Relaxed structures from a DFT study of these cases:
- bis(ethylbenzene)molybdenum adsorbed on a full inhibitor layer of acetic acid (bound by AcOH + OH* → C2H3O2* + H2O; 5.4 per nm²) on amorphous Al2O3 with 7.2 OH per nm²
- the reaction [C2H3O2]* + Mo(PhEt)2 → [C2H3O2]Mo(PhEt)* + PhEt (Mo(PhEt)2 = bis(ethylbenzene)molybdenum) at a full inhibitor layer of acetic acid (bound by AcOH + OH* → C2H3O2* + H2O; 5.4 per nm²) on amorphous Al2O3 with 7.2 OH per nm²
- the reaction O-H* + Mo(PhEt)2 → O-Mo(PhEt)(PhEt·H)* (Mo(PhEt)2 = bis(ethylbenzene)molybdenum) at a full inhibitor layer of acetic acid (bound by AcOH + OH* → C2H3O2* + H2O; 5.4 per nm²) on amorphous Al2O3 with 7.2 OH per nm²
- bis(ethylbenzene)molybdenum adsorbed on a full inhibitor layer of acetic acid (bound by AcOH + OH* → C2H3O2* + H2O; 5.4 per nm²), less one molecule per cell, on amorphous Al2O3 with 7.2 OH per nm²
- the reaction [C2H3O2]* + Mo(PhEt)2 → [C2H3O2]Mo(PhEt)* + PhEt (Mo(PhEt)2 = bis(ethylbenzene)molybdenum) at a full inhibitor layer of acetic acid (bound by AcOH + OH* → C2H3O2* + H2O; 5.4 per nm²), less one molecule per cell, on amorphous Al2O3 with 7.2 OH per nm²
- the reaction O-H* + Mo(PhEt)2 → O-Mo(PhEt)(PhEt·H)* (Mo(PhEt)2 = bis(ethylbenzene)molybdenum) at a full inhibitor layer of acetic acid (bound by AcOH + OH* → C2H3O2* + H2O; 5.4 per nm²), less one molecule per cell, on amorphous Al2O3 with 7.2 OH per nm²

They can include metastable forms and reference structures, such as a clean host or a free molecule. Learned potentials proposed many of the starting structures, and made any amorphous part.

A slab (Al36C26H44MoO66), relaxed in r2SCAN+rVV10 with the first 52 atoms held:
173
Lattice="10.3634 0 0 -0.0736 10.699 0 0 0 32.5" pbc="T T F"
H 0.559 4.656 6
H 9.607 0.713 6.199
H 5.632 10.403 6.731
O 0.467 5.129 6.829
O 9.748 10.666 6.761
H 9.216 6.821 7.071
O 5.081 10.394 7.52
H 5.85 3.325 7.611
H 1.074 0.032 7.696
O 8.667 6.339 7.703
O 9.895 2.857 7.856
O 7.309 9.059 7.923
O 7.394 1.112 8.008
O 5.21 2.731 8.013
O 2.407 3.369 8.13
Al 9.449 4.684 8.081
Al 1.776 5.05 8.104
O 2.843 6.349 8.106
Al 8.641 10.293 8.097
O 1.708 0.529 8.281
Al 1.059 2.227 8.485
Al 5.694 1.061 8.626
O 7.882 4.029 8.639
O 9.609 8.793 8.656
Al 8.473 2.212 8.85
Al 5.698 9.097 8.78
Al 8.071 7.672 8.858
O 3.776 9.044 9.201
Al 3.864 3.176 9.336
O 0.419 4.942 9.326
O 9.387 0.712 9.424
Al 3.141 7.388 9.432
O 4.031 1.361 9.509
O 6.329 7.542 9.528
Al 2.936 10.63 9.5
O 5.972 10.427 9.972
Al 6.879 4.149 10.114
O 0.801 2.328 10.245
O 5.134 4.168 10.174
Al 10.305 8.272 10.16
O 1.593 7.613 10.329
O 9.011 7.104 10.36
O 7.605 2.534 10.503
O 2.728 4.054 10.619
Al 0.226 0.58 10.739
O 4.096 6.629 10.674
Al 0.954 4.024 10.781
O 1.936 10.629 10.955
O 7.274 5.504 11.122
Al 5.875 6.843 11.183
O 9.971 9.604 11.252
Al 4.009 4.947 11.604
Al 5.889 10.17 11.631
Al 8.891 5.907 11.697
O 10.04 4.506 11.935
Al 8.065 1.861 12.098
Al 1.976 7.299 12.098
O 6.365 8.495 12.13
O 9.751 1.269 12.283
O 6.833 0.685 12.549
O 4.4 10.604 12.483
O 2.435 5.661 12.55
O 5.279 5.948 12.625
Al 2.564 10.392 12.663
O 4.536 3.629 12.783
O 0.307 7.469 12.756
Al 10.036 9.12 12.924
O 2.886 8.532 13.009
O 2.328 1.442 13.186
O 7.721 3.195 13.222
O 8.571 5.89 13.452
O 0.892 10.171 13.568
Al 3.502 2.581 13.739
Al 0.482 1.178 13.813
Al 6.062 3.448 13.767
Al 9.478 4.277 13.812
Al 6.903 8.565 13.853
O 8.674 8.554 13.916
Al 5.403 0.382 13.983
O 0.227 2.879 14.338
Al 2.115 5.418 14.28
Al 5.113 6.121 14.32
O 5.094 2.034 14.488
Al 9.659 6.95 14.474
H 1.532 3.336 14.634
O 0.41 5.506 14.602
O 2.518 3.728 14.681
O 5.511 7.795 14.669
Al 3.627 8.31 14.67
O 6.659 10.126 14.692
O 3.449 6.432 14.858
O 4.021 10.127 14.931
O 6.099 4.801 14.996
O 9.403 0.883 15.188
H 3.329 10.602 15.434
O 8.718 3.908 15.547
O 0.308 8.028 15.604
Al 7.984 0.043 15.726
O 1.923 1.029 15.726
O 8.38 6.628 15.879
Al 9.698 2.498 15.975
O 2.425 8.563 16.014
Al 7.546 5.062 16.051
C 1.199 8.538 16.328
O 6.974 1.254 16.665
C 1.889 1.822 16.695
H 8.5 7.105 16.726
H 3.998 1.943 16.966
O 0.851 2.513 16.979
O 8.159 9.53 16.966
H 0.825 5.264 17.1
H 3.283 5.223 17.237
H 0.597 10.264 17.328
H 5.67 10.089 17.499
C 3.091 1.975 17.573
O 8.747 2.183 17.602
C 0.823 9.228 17.596
C 7.549 1.824 17.661
O 6.912 4.964 17.701
H 5.351 8.352 17.705
C 7.419 8.805 17.761
C 1.331 5.709 17.951
C 2.706 5.717 18.013
H 10.293 8.799 18.034
C 5.985 9.187 18.017
H 3.032 2.9 18.143
H 3.126 1.129 18.268
O 7.884 7.797 18.284
H 1.658 9.207 18.294
H 5.868 2.609 18.675
H 9.936 6.797 18.667
O 8.829 4.78 18.807
C 7.62 5.023 18.808
C 6.756 2.018 18.907
C 0.544 6.397 18.935
C 3.379 6.417 19.038
H 4.461 6.475 19.026
H 5.84 9.292 19.094
H 6.408 1.047 19.266
H 7.349 2.509 19.673
H 1.572 2.138 19.784
H 6.537 6.428 19.92
H 3.627 3.841 20.006
C 6.863 5.394 20.038
H 3.603 9.588 20.025
H 5.969 4.777 20.145
C 1.247 6.862 20.107
C 2.666 6.974 20.077
H 9.508 1.932 20.202
Mo 0.203 4.72 20.252
C 1.112 2.761 20.538
C 10.089 2.603 20.821
H 0.711 7.488 20.816
H 7.505 5.313 20.912
C 3.196 9.266 20.988
H 2.143 9.554 21.014
C 3.394 3.766 21.074
H 3.782 1.631 21.187
H 4.424 7.499 21.165
C 3.359 7.752 21.158
C 1.906 3.707 21.271
H 3.78 4.684 21.527
H 5.195 2.633 21.558
C 4.109 2.554 21.673
C 9.439 3.503 21.705
H 8.367 3.451 21.847
H 3.712 9.813 21.779
H 2.957 7.462 22.135
C 1.253 4.531 22.224
C 10.203 4.493 22.402
H 3.889 2.458 22.738
H 1.823 5.317 22.705
H 9.716 5.182 23.079

A slab (Al36C26H44MoO66), relaxed in r2SCAN+rVV10 with the first 52 atoms held:
173
Lattice="10.3634 0 0 -0.0736 10.699 0 0 0 32.5" pbc="T T F"
H 0.559 4.656 6
H 9.607 0.713 6.199
H 5.632 10.403 6.731
O 0.467 5.129 6.829
O 9.748 10.666 6.761
H 9.216 6.821 7.071
O 5.081 10.394 7.52
H 5.85 3.325 7.611
H 1.074 0.032 7.696
O 8.667 6.339 7.703
O 9.895 2.857 7.856
O 7.309 9.059 7.923
O 7.394 1.112 8.008
O 5.21 2.731 8.013
O 2.407 3.369 8.13
Al 9.449 4.684 8.081
Al 1.776 5.05 8.104
O 2.843 6.349 8.106
Al 8.641 10.293 8.097
O 1.708 0.529 8.281
Al 1.059 2.227 8.485
Al 5.694 1.061 8.626
O 7.882 4.029 8.639
O 9.609 8.793 8.656
Al 8.473 2.212 8.85
Al 5.698 9.097 8.78
Al 8.071 7.672 8.858
O 3.776 9.044 9.201
Al 3.864 3.176 9.336
O 0.419 4.942 9.326
O 9.387 0.712 9.424
Al 3.141 7.388 9.432
O 4.031 1.361 9.509
O 6.329 7.542 9.528
Al 2.936 10.63 9.5
O 5.972 10.427 9.972
Al 6.879 4.149 10.114
O 0.801 2.328 10.245
O 5.134 4.168 10.174
Al 10.305 8.272 10.16
O 1.593 7.613 10.329
O 9.011 7.104 10.36
O 7.605 2.534 10.503
O 2.728 4.054 10.619
Al 0.226 0.58 10.739
O 4.096 6.629 10.674
Al 0.954 4.024 10.781
O 1.936 10.629 10.955
O 7.274 5.504 11.122
Al 5.875 6.843 11.183
O 9.971 9.604 11.252
Al 4.009 4.947 11.604
Al 5.888 10.169 11.63
Al 8.892 5.908 11.699
O 10.041 4.506 11.935
Al 8.063 1.861 12.098
Al 1.974 7.298 12.097
O 6.365 8.495 12.13
O 9.749 1.27 12.281
O 6.832 0.684 12.549
O 4.4 10.603 12.483
O 2.435 5.662 12.55
O 5.278 5.948 12.624
Al 2.563 10.391 12.665
O 4.536 3.627 12.781
O 0.305 7.466 12.752
Al 10.036 9.117 12.924
O 2.885 8.531 13.008
O 2.326 1.44 13.192
O 7.721 3.195 13.222
O 8.571 5.888 13.454
O 0.89 10.171 13.568
Al 3.502 2.58 13.739
Al 0.476 1.177 13.808
Al 6.062 3.447 13.765
Al 9.478 4.276 13.813
Al 6.903 8.567 13.853
O 8.674 8.551 13.918
Al 5.404 0.382 13.983
O 0.229 2.878 14.336
Al 2.115 5.417 14.279
Al 5.113 6.12 14.32
O 5.094 2.033 14.487
Al 9.656 6.948 14.48
H 1.532 3.335 14.63
O 0.411 5.507 14.607
O 2.518 3.728 14.678
O 5.509 7.796 14.669
Al 3.626 8.311 14.668
O 6.661 10.128 14.693
O 3.449 6.43 14.861
O 4.02 10.127 14.929
O 6.099 4.8 14.993
O 9.409 0.882 15.19
H 3.336 10.603 15.442
O 8.721 3.905 15.547
O 0.309 8.031 15.6
Al 7.988 0.046 15.726
O 1.94 1.037 15.753
O 8.377 6.623 15.883
Al 9.707 2.499 15.978
O 2.427 8.562 16.011
Al 7.544 5.055 16.05
C 1.202 8.525 16.332
O 6.984 1.266 16.663
C 1.905 1.853 16.701
H 8.482 7.105 16.73
H 4.015 2.002 16.953
O 0.861 2.542 16.977
O 8.143 9.531 16.972
H 0.752 5.387 17.16
H 3.209 5.399 17.281
H 0.7 10.246 17.395
H 5.659 10.138 17.5
C 3.112 2.046 17.566
O 8.763 2.177 17.605
H 5.309 8.4 17.599
C 0.836 9.184 17.618
C 7.565 1.82 17.665
O 6.898 4.942 17.692
C 7.378 8.809 17.748
C 1.252 5.807 18.028
H 10.266 8.801 18.011
C 5.943 9.205 17.979
H 3.049 2.988 18.106
C 2.627 5.841 18.083
H 3.16 1.224 18.288
O 7.818 7.788 18.266
H 1.647 9.071 18.336
H 5.859 2.532 18.697
O 8.793 4.76 18.837
C 7.583 4.995 18.813
H 9.84 6.826 18.803
C 6.78 1.99 18.919
C 0.456 6.43 19.048
C 3.292 6.506 19.137
H 4.372 6.595 19.121
H 5.763 9.252 19.055
H 6.487 1.005 19.29
H 7.36 2.511 19.674
H 1.554 2.16 19.751
H 6.545 6.412 19.947
H 3.579 3.873 20.02
C 6.799 5.353 20.03
H 5.864 4.793 20.072
H 9.497 1.892 20.181
C 1.156 6.857 20.236
C 2.574 7 20.204
H 3.554 9.597 20.198
Mo 0.147 4.699 20.301
C 1.087 2.75 20.527
C 10.069 2.558 20.815
H 7.398 5.194 20.924
H 0.614 7.444 20.973
C 3.354 3.772 21.088
C 3.113 9.273 21.145
H 2.063 9.573 21.14
H 3.779 1.642 21.159
C 1.869 3.684 21.288
H 4.316 7.49 21.334
C 3.254 7.756 21.308
H 5.177 2.663 21.536
H 3.726 4.688 21.556
C 4.094 2.562 21.658
C 9.407 3.422 21.724
H 8.337 3.343 21.875
H 3.61 9.809 21.956
C 1.206 4.471 22.265
H 2.827 7.461 22.273
C 10.156 4.41 22.441
H 3.885 2.444 22.723
H 1.766 5.25 22.768
H 9.659 5.076 23.134

A slab (Al36C10H24O66), relaxed in r2SCAN+rVV10 with the first 52 atoms held:
136
Lattice="10.3634 0 0 -0.0736 10.699 0 0 0 27.5" pbc="T T F"
H 0.559 4.656 6
H 9.607 0.713 6.199
H 5.632 10.403 6.731
O 0.467 5.129 6.829
O 9.748 10.666 6.761
H 9.216 6.821 7.071
O 5.081 10.394 7.52
H 5.85 3.325 7.611
H 1.074 0.032 7.696
O 8.667 6.339 7.703
O 9.895 2.857 7.856
O 7.309 9.059 7.923
O 7.394 1.112 8.008
O 5.21 2.731 8.013
O 2.407 3.369 8.13
Al 9.449 4.684 8.081
Al 1.776 5.05 8.104
O 2.843 6.349 8.106
Al 8.641 10.293 8.097
O 1.708 0.529 8.281
Al 1.059 2.227 8.485
Al 5.694 1.061 8.626
O 7.882 4.029 8.639
O 9.609 8.793 8.656
Al 8.473 2.212 8.85
Al 5.698 9.097 8.78
Al 8.071 7.672 8.858
O 3.776 9.044 9.201
Al 3.864 3.176 9.336
O 0.419 4.942 9.326
O 9.387 0.712 9.424
Al 3.141 7.388 9.432
O 4.031 1.361 9.509
O 6.329 7.542 9.528
Al 2.936 10.63 9.5
O 5.972 10.427 9.972
Al 6.879 4.149 10.114
O 0.801 2.328 10.245
O 5.134 4.168 10.174
Al 10.305 8.272 10.16
O 1.593 7.613 10.329
O 9.011 7.104 10.36
O 7.605 2.534 10.503
O 2.728 4.054 10.619
Al 0.226 0.58 10.739
O 4.096 6.629 10.674
Al 0.954 4.024 10.781
O 1.936 10.629 10.955
O 7.274 5.504 11.122
Al 5.875 6.843 11.183
O 9.971 9.604 11.252
Al 4.009 4.947 11.604
Al 5.892 10.164 11.633
Al 8.893 5.912 11.695
O 10.037 4.506 11.931
Al 8.063 1.856 12.096
Al 1.969 7.295 12.099
O 6.374 8.491 12.135
O 9.751 1.271 12.281
O 2.435 5.658 12.55
O 4.403 10.585 12.495
O 6.836 0.675 12.556
O 5.271 5.953 12.625
O 0.286 7.455 12.723
Al 2.56 10.389 12.669
O 4.541 3.629 12.784
Al 10.039 9.115 12.921
O 2.869 8.524 13.031
O 2.338 1.431 13.211
O 7.72 3.196 13.209
O 8.561 5.89 13.448
O 0.888 10.173 13.559
Al 3.512 2.579 13.742
Al 0.474 1.174 13.819
Al 6.069 3.451 13.769
Al 9.472 4.269 13.798
Al 6.907 8.559 13.86
O 8.684 8.559 13.929
Al 5.404 0.374 13.994
O 0.237 2.882 14.333
Al 2.112 5.4 14.274
Al 5.101 6.118 14.322
O 5.102 2.031 14.49
Al 9.659 6.939 14.455
H 1.534 3.324 14.632
O 0.407 5.495 14.592
O 2.523 3.717 14.683
O 5.498 7.795 14.668
Al 3.625 8.314 14.686
O 6.661 10.118 14.708
O 3.434 6.423 14.874
O 4.004 10.129 14.949
O 6.106 4.811 14.987
O 9.406 0.904 15.183
H 3.302 10.608 15.438
O 8.705 3.909 15.512
O 0.467 7.981 15.464
Al 8.01 0.036 15.722
O 1.879 0.984 15.775
O 8.38 6.668 15.864
Al 9.701 2.525 15.971
Al 7.563 5.081 16.042
O 2.505 8.499 16.145
C 1.294 8.203 16.384
O 7.001 1.239 16.67
C 1.843 1.768 16.749
H 8.57 7.072 16.732
O 0.846 2.533 16.991
O 8.247 9.543 16.972
H 3.924 2.003 17.102
H 5.697 10.021 17.343
H 5.479 8.268 17.458
O 8.74 2.242 17.603
C 3.013 1.835 17.683
C 7.558 1.835 17.659
O 6.915 4.981 17.691
C 0.857 8.13 17.806
C 7.488 8.827 17.77
C 6.013 9.126 17.871
H 0.479 7.125 18.014
H 0.011 8.801 17.956
H 3.12 0.867 18.179
H 2.883 2.618 18.426
O 9.03 5.151 18.37
O 7.965 7.895 18.398
H 1.676 8.372 18.478
C 7.842 5.119 18.636
H 5.95 2.726 18.678
C 6.752 2.019 18.898
H 5.742 9.186 18.926
H 6.292 1.071 19.177
H 7.367 2.405 19.704
C 7.311 5.262 20.031
H 6.325 4.818 20.144
H 7.232 6.334 20.221
H 8.018 4.842 20.744

A slab (Al36C10H24O66), relaxed in r2SCAN+rVV10 with the first 52 atoms held:
136
Lattice="10.3634 0 0 -0.0736 10.699 0 0 0 27.5" pbc="T T F"
H 0.559 4.656 6
H 9.607 0.713 6.199
H 5.632 10.403 6.731
O 0.467 5.129 6.829
O 9.748 10.666 6.761
H 9.216 6.821 7.071
O 5.081 10.394 7.52
H 5.85 3.325 7.611
H 1.074 0.032 7.696
O 8.667 6.339 7.703
O 9.895 2.857 7.856
O 7.309 9.059 7.923
O 7.394 1.112 8.008
O 5.21 2.731 8.013
O 2.407 3.369 8.13
Al 9.449 4.684 8.081
Al 1.776 5.05 8.104
O 2.843 6.349 8.106
Al 8.641 10.293 8.097
O 1.708 0.529 8.281
Al 1.059 2.227 8.485
Al 5.694 1.061 8.626
O 7.882 4.029 8.639
O 9.609 8.793 8.656
Al 8.473 2.212 8.85
Al 5.698 9.097 8.78
Al 8.071 7.672 8.858
O 3.776 9.044 9.201
Al 3.864 3.176 9.336
O 0.419 4.942 9.326
O 9.387 0.712 9.424
Al 3.141 7.388 9.432
O 4.031 1.361 9.509
O 6.329 7.542 9.528
Al 2.936 10.63 9.5
O 5.972 10.427 9.972
Al 6.879 4.149 10.114
O 0.801 2.328 10.245
O 5.134 4.168 10.174
Al 10.305 8.272 10.16
O 1.593 7.613 10.329
O 9.011 7.104 10.36
O 7.605 2.534 10.503
O 2.728 4.054 10.619
Al 0.226 0.58 10.739
O 4.096 6.629 10.674
Al 0.954 4.024 10.781
O 1.936 10.629 10.955
O 7.274 5.504 11.122
Al 5.875 6.843 11.183
O 9.971 9.604 11.252
Al 4.009 4.947 11.604
Al 5.883 10.165 11.632
Al 8.889 5.915 11.693
O 10.025 4.533 11.913
Al 8.049 1.869 12.093
Al 2.027 7.315 12.102
O 6.382 8.503 12.142
O 9.722 1.274 12.222
O 4.436 10.633 12.523
O 6.896 0.612 12.586
O 2.447 5.663 12.553
O 5.29 5.924 12.626
O 0.354 7.479 12.738
Al 2.592 10.434 12.682
O 4.442 3.602 12.803
Al 10.1 9.135 12.908
O 2.918 8.568 13.034
O 7.684 3.214 13.187
O 2.323 1.47 13.285
O 8.596 5.955 13.464
O 0.899 10.244 13.542
Al 0.448 1.274 13.673
Al 6.012 3.455 13.687
Al 9.417 4.318 13.83
Al 3.522 2.548 13.921
Al 6.98 8.595 13.85
O 8.75 8.568 13.888
Al 5.567 0.373 14.018
O 0.13 2.931 14.201
Al 2.144 5.408 14.275
Al 5.163 6.104 14.339
Al 9.777 6.966 14.418
O 5.182 2.009 14.455
O 0.438 5.492 14.63
O 5.614 7.781 14.664
Al 3.735 8.33 14.674
O 3.482 6.476 14.831
O 6.857 10.147 14.841
O 2.74 3.84 14.874
O 6.041 4.717 14.97
O 4.21 10.088 14.958
O 9.602 0.903 15.213
O 0.79 7.952 15.308
H 2.135 3.464 15.564
O 8.689 3.941 15.595
H 3.663 10.602 15.587
Al 8.294 10.536 15.789
Al 9.82 2.595 15.872
O 2.88 1.327 16.033
O 8.674 6.928 16.045
O 2.701 8.509 16.225
Al 7.133 4.272 16.339
C 1.534 8.011 16.313
O 9.001 9.065 16.479
O 1.174 2.604 16.605
C 1.892 1.529 16.748
C 8.442 7.94 16.75
O 6.455 2.671 16.845
H 5.13 0.465 17.301
H 0.576 0.024 17.421
O 7.928 0.46 17.446
C 5.336 2.602 17.525
H 0.492 6.59 17.511
O 9.189 2.29 17.612
C 1.097 7.487 17.646
H 6.511 7.724 17.555
C 1.468 0.538 17.79
O 4.62 3.568 17.76
O 7.018 5.203 17.777
C 7.523 7.915 17.92
H 2.174 10.499 17.958
C 5.013 1.231 18.067
C 8.421 1.429 18.101
H 0.478 8.238 18.141
H 6.168 5.006 18.188
H 1.963 7.277 18.269
H 7.564 8.871 18.435
H 4.008 1.223 18.474
H 7.749 7.064 18.558
H 1.2 1.054 18.712
H 5.714 0.987 18.864
C 8.109 1.555 19.558
H 7.455 2.421 19.688
H 7.63 0.663 19.951
H 9.028 1.77 20.1

A slab (Al36C26H44MoO66), relaxed in r2SCAN+rVV10 with the first 52 atoms held:
173
Lattice="10.3634 0 0 -0.0736 10.699 0 0 0 32.5" pbc="T T F"
H 0.559 4.656 6
H 9.607 0.713 6.199
H 5.632 10.403 6.731
O 0.467 5.129 6.829
O 9.748 10.666 6.761
H 9.216 6.821 7.071
O 5.081 10.394 7.52
H 5.85 3.325 7.611
H 1.074 0.032 7.696
O 8.667 6.339 7.703
O 9.895 2.857 7.856
O 7.309 9.059 7.923
O 7.394 1.112 8.008
O 5.21 2.731 8.013
O 2.407 3.369 8.13
Al 9.449 4.684 8.081
Al 1.776 5.05 8.104
O 2.843 6.349 8.106
Al 8.641 10.293 8.097
O 1.708 0.529 8.281
Al 1.059 2.227 8.485
Al 5.694 1.061 8.626
O 7.882 4.029 8.639
O 9.609 8.793 8.656
Al 8.473 2.212 8.85
Al 5.698 9.097 8.78
Al 8.071 7.672 8.858
O 3.776 9.044 9.201
Al 3.864 3.176 9.336
O 0.419 4.942 9.326
O 9.387 0.712 9.424
Al 3.141 7.388 9.432
O 4.031 1.361 9.509
O 6.329 7.542 9.528
Al 2.936 10.63 9.5
O 5.972 10.427 9.972
Al 6.879 4.149 10.114
O 0.801 2.328 10.245
O 5.134 4.168 10.174
Al 10.305 8.272 10.16
O 1.593 7.613 10.329
O 9.011 7.104 10.36
O 7.605 2.534 10.503
O 2.728 4.054 10.619
Al 0.226 0.58 10.739
O 4.096 6.629 10.674
Al 0.954 4.024 10.781
O 1.936 10.629 10.955
O 7.274 5.504 11.122
Al 5.875 6.843 11.183
O 9.971 9.604 11.252
Al 4.009 4.947 11.604
Al 5.884 10.17 11.629
Al 8.892 5.91 11.694
O 10.021 4.528 11.913
Al 8.055 1.877 12.093
Al 2.024 7.314 12.099
O 6.379 8.501 12.125
O 9.727 1.28 12.225
O 2.437 5.661 12.549
O 4.434 10.629 12.522
O 6.893 0.626 12.575
O 5.295 5.918 12.623
O 0.348 7.473 12.736
Al 2.589 10.439 12.687
O 4.438 3.608 12.822
Al 10.106 9.133 12.905
O 2.913 8.57 13.03
O 7.696 3.223 13.199
O 2.324 1.473 13.32
O 8.584 5.954 13.467
O 0.899 10.246 13.539
Al 0.443 1.281 13.687
Al 6.017 3.453 13.7
Al 6.973 8.572 13.824
Al 9.374 4.305 13.857
O 8.748 8.579 13.881
Al 5.564 0.368 14.01
Al 3.531 2.551 13.954
O 0.097 2.933 14.232
Al 2.12 5.407 14.268
Al 5.16 6.092 14.335
Al 9.78 6.96 14.419
O 5.199 2.003 14.452
O 0.414 5.473 14.636
O 5.599 7.774 14.642
Al 3.722 8.325 14.67
O 3.473 6.468 14.814
O 6.851 10.123 14.799
O 2.725 3.849 14.89
O 6.016 4.699 14.996
O 4.205 10.086 14.958
O 9.622 0.889 15.201
O 0.826 7.916 15.286
H 2.081 3.458 15.537
H 3.696 10.6 15.616
O 8.632 3.898 15.673
Al 8.309 10.502 15.71
Al 9.795 2.57 15.91
O 8.641 6.952 16.001
O 2.974 1.396 16.081
O 2.709 8.497 16.238
C 1.529 8.022 16.32
Al 7.066 4.282 16.426
O 9.066 9.07 16.451
O 1.185 2.585 16.59
C 8.363 8.004 16.63
C 1.952 1.55 16.763
O 6.298 2.719 16.941
H 6.367 8.497 16.906
H 4.037 5.79 16.983
O 7.877 0.456 17.313
H 5.158 0.514 17.353
H 0.692 0.002 17.453
C 7.187 8.103 17.52
H 0.372 6.726 17.556
O 9.276 2.136 17.69
C 1.037 7.584 17.663
C 1.57 0.549 17.81
O 6.811 5.281 17.77
H 6.899 7.116 17.868
H 2.304 10.54 17.974
C 8.591 1.165 18.095
C 6.01 2.343 18.145
H 3.586 3.624 18.061
C 3.966 5.75 18.066
H 0.462 8.397 18.113
C 5.228 1.063 18.288
H 1.874 7.343 18.313
H 4.572 7.833 18.333
H 7.369 8.82 18.317
H 4.226 1.319 18.639
H 1.292 1.06 18.732
C 3.785 4.497 18.671
H 9.034 4.714 18.833
C 4.398 6.879 18.817
H 5.684 0.442 19.059
O 6.322 2.955 19.177
Mo 5.739 5.253 19.415
C 8.591 0.808 19.542
H 8.836 7.208 19.634
H 8.235 10.465 19.679
C 9.202 5.043 19.881
H 10.285 5.222 19.945
H 9.567 1.007 19.979
H 7.868 1.453 20.046
C 3.816 4.409 20.114
C 8.455 6.309 20.111
H 2.838 9.148 20.082
C 4.322 6.818 20.257
H 3.618 3.468 20.608
H 5.245 8.705 20.59
C 8.779 3.973 20.832
H 9.431 3.112 20.934
C 3.886 5.616 20.853
C 7.348 6.385 20.893
C 4.464 8.085 21.045
H 6.927 7.352 21.138
C 3.157 8.88 21.092
C 6.734 5.179 21.426
C 7.625 4.015 21.522
H 2.359 8.287 21.545
H 3.271 9.8 21.669
H 3.9 5.555 21.938
H 6.209 2.535 22.064
H 4.792 7.855 22.064
H 7.885 2.044 22.287
H 6.077 5.328 22.276
C 7.191 2.882 22.408
C 7.113 3.251 23.89
H 6.395 4.053 24.068
H 8.085 3.591 24.253
H 6.805 2.393 24.489
